Relaxed surfaces of Ba2NiPtO6 (P21/m)

Miller indices refer to the conventional cell with roughly a = 5.2 Å, b = 5.7 Å, c = 9.7 Å, beta = 90.0°. A slab's termination, or an adsorbate's site, needn't be the most stable one. Unless it was free, the lattice is the bulk crystal's, which may come from another functional.

A (011) slab (12 Ba, 6 Ni, 36 O and 6 Pt atoms), relaxed in r2SCAN+U:
60
Lattice="5.1989 0 0 -0.006 11.2886 0 0 0 28.929" pbc="T T F"
Ba 3.974 0.086 8.124
O 3.535 2.927 8.07
Ba 3.956 5.764 8.125
O 4.423 8.567 8.077
O 0.714 1.647 8.826
O 0.711 4.214 8.827
O 1.657 7.274 8.84
O 1.659 9.859 8.831
Pt 2.118 2.93 9.496
Ni 4.724 2.928 9.52
Ni 0.444 8.57 9.508
Pt 3.03 8.569 9.534
O 3.499 1.65 10.246
O 3.502 4.207 10.243
O 4.444 9.848 10.25
O 4.447 7.298 10.258
O 0.731 2.931 10.987
O 1.637 8.57 11.008
Ba 1.285 0.116 11.216
Ba 1.235 5.75 11.222
Ba 3.943 2.954 12.803
Ba 3.964 8.615 12.796
O 4.49 0.138 13.01
O 3.508 5.791 12.999
O 1.706 1.41 13.735
O 0.711 4.53 13.746
O 0.707 7.053 13.733
O 1.694 10.163 13.751
Ni 0.491 0.148 14.466
Pt 3.087 0.145 14.468
Pt 2.118 5.798 14.461
Ni 4.714 5.795 14.462
O 4.494 1.412 15.183
O 3.499 4.532 15.194
O 3.505 7.069 15.178
O 4.492 10.178 15.196
O 1.697 0.152 15.93
O 0.715 5.805 15.919
Ba 1.262 2.988 16.126
Ba 1.235 8.617 16.133
Ba 3.97 0.192 17.707
Ba 3.92 5.827 17.713
O 4.474 3.011 17.942
O 3.562 8.661 17.921
O 1.703 1.736 18.686
O 1.706 4.292 18.683
O 0.755 7.384 18.679
O 0.752 9.933 18.671
Ni 0.481 3.014 19.409
Pt 3.087 3.013 19.433
Pt 2.169 8.663 19.395
Ni 4.755 8.662 19.421
O 4.494 1.729 20.102
O 4.491 4.296 20.103
O 3.54 7.372 20.098
O 3.542 9.957 20.089
Ba 1.249 0.179 20.804
Ba 1.231 5.857 20.805
O 1.67 3.016 20.859
O 0.776 8.665 20.852
